Relaxed surfaces of CsV3O8 (P21/m)

Miller indices refer to the conventional cell with roughly a = 5.0 Å, b = 8.4 Å, c = 8.1 Å, beta = 95.4°. A slab's termination, or an adsorbate's site, needn't be the most stable one. Unless it was free, the lattice is the bulk crystal's, which may come from another functional.

A (130) slab (10 Cs, 80 O and 30 V atoms), relaxed in r2SCAN+rVV10 with the first 48 atoms held:
120
Lattice="8.1353 0 0 1.4739 17.1381 0 0 0 29.756" pbc="T T F"
O 1.502 0.486 12.743
V 5.528 0.524 12.67
O 3.58 15.009 12.668
Cs 0.746 3.467 12.894
V 4.908 3.536 12.855
O 3.088 9.434 12.912
O 3.11 12.074 12.873
O 1.993 6.388 13.079
V 6.019 6.47 13.084
O 3.671 2.669 13.345
O 4.502 5.249 13.45
O 5.485 16.718 13.527
O 5.107 13.225 13.785
O 4.616 7.555 13.861
O 5.447 10.136 13.966
V 3.099 6.334 14.227
O 7.125 6.416 14.232
O 6.008 0.731 14.438
O 6.03 3.37 14.4
Cs 8.372 9.337 14.417
V 4.21 9.268 14.456
V 3.59 12.28 14.641
O 7.616 12.318 14.568
O 7.012 14.933 14.644
O 3.088 10.676 15.112
V 6.511 13.329 15.115
O 2.485 13.291 15.188
O 2.618 7.74 15.318
Cs 1.728 16.272 15.339
V 5.891 16.341 15.3
O 2.597 5.101 15.356
O 1.502 2.055 15.524
V 5.528 2.137 15.529
O 4.653 15.473 15.79
O 4.011 0.916 15.895
O 4.993 12.384 15.971
O 4.616 8.891 16.229
O 4.125 3.222 16.306
O 4.956 5.802 16.411
V 2.607 2.001 16.672
O 6.633 2.082 16.677
O 7.012 16.174 16.844
V 3.719 4.935 16.901
Cs 7.881 5.004 16.862
O 6.991 13.535 16.883
O 7.125 7.985 17.013
V 3.099 7.947 17.086
O 6.521 10.599 17.088
O 2.736 15.222 8.214
Cs 0.532 1.438 8.55
O 5.12 4.41 8.668
O 5.411 15.997 8.762
O 3.604 1.837 8.964
O 2.4 4.304 9.137
O 5.984 0.55 9.262
V 3.808 3.593 9.4
O 6.712 9.18 9.353
V 3.839 15.236 9.363
V 4.429 0.355 9.518
O 6.939 11.969 9.469
O 4.366 7.511 9.572
O 6.735 6.402 9.78
O 7.511 3.853 9.875
V 6.272 4.828 10.157
V 5.702 8.105 10.246
Cs 1.392 7.897 10.298
O 3.764 13.833 10.372
V 6.563 10.77 10.476
O 3.4 16.52 10.45
O 2.606 10.735 10.593
O 4.401 3.882 11.029
O 5.023 9.554 11.105
O 4.169 0.323 11.279
O 5.185 11.89 11.435
Cs 8.929 13.446 11.462
O 7.767 10.627 11.559
O 6.055 14.45 11.606
V 3.643 10.672 11.795
O 6.479 7.646 11.936
O 6.428 5.016 12.001
V 4.803 13.552 11.982
O 5.989 2.158 12.185
V 4.058 16.583 12.226
O 8.111 16.659 12.161
V 6.042 9.026 17.53
O 2.637 6.313 17.571
O 1.989 8.95 17.595
O 2.148 0.825 17.82
O 2.198 3.455 17.755
V 5.297 12.057 17.774
V 6.457 14.937 17.961
O 4.045 11.159 18.15
O 2.333 14.981 18.197
Cs 1.172 12.163 18.294
O 4.915 13.719 18.321
O 4.458 8.148 18.476
O 4.226 4.588 18.727
O 5.078 16.055 18.651
O 7.494 14.874 19.163
O 6.7 9.089 19.306
V 3.537 14.839 19.28
O 6.337 11.776 19.384
V 2.924 0.366 19.51
Cs 7.234 0.574 19.457
V 2.354 3.643 19.599
O 1.116 4.618 19.881
O 1.892 2.069 19.976
O 4.261 0.96 20.184
V 4.197 8.116 20.238
O 3.161 13.64 20.287
V 4.818 4.878 20.356
V 6.262 10.373 20.393
O 3.388 16.429 20.403
O 2.642 7.921 20.494
O 6.226 4.167 20.619
O 5.022 6.634 20.792
O 4.69 9.612 20.994
O 3.506 4.061 21.088
Cs 8.095 7.033 21.206
O 7.365 10.387 21.542
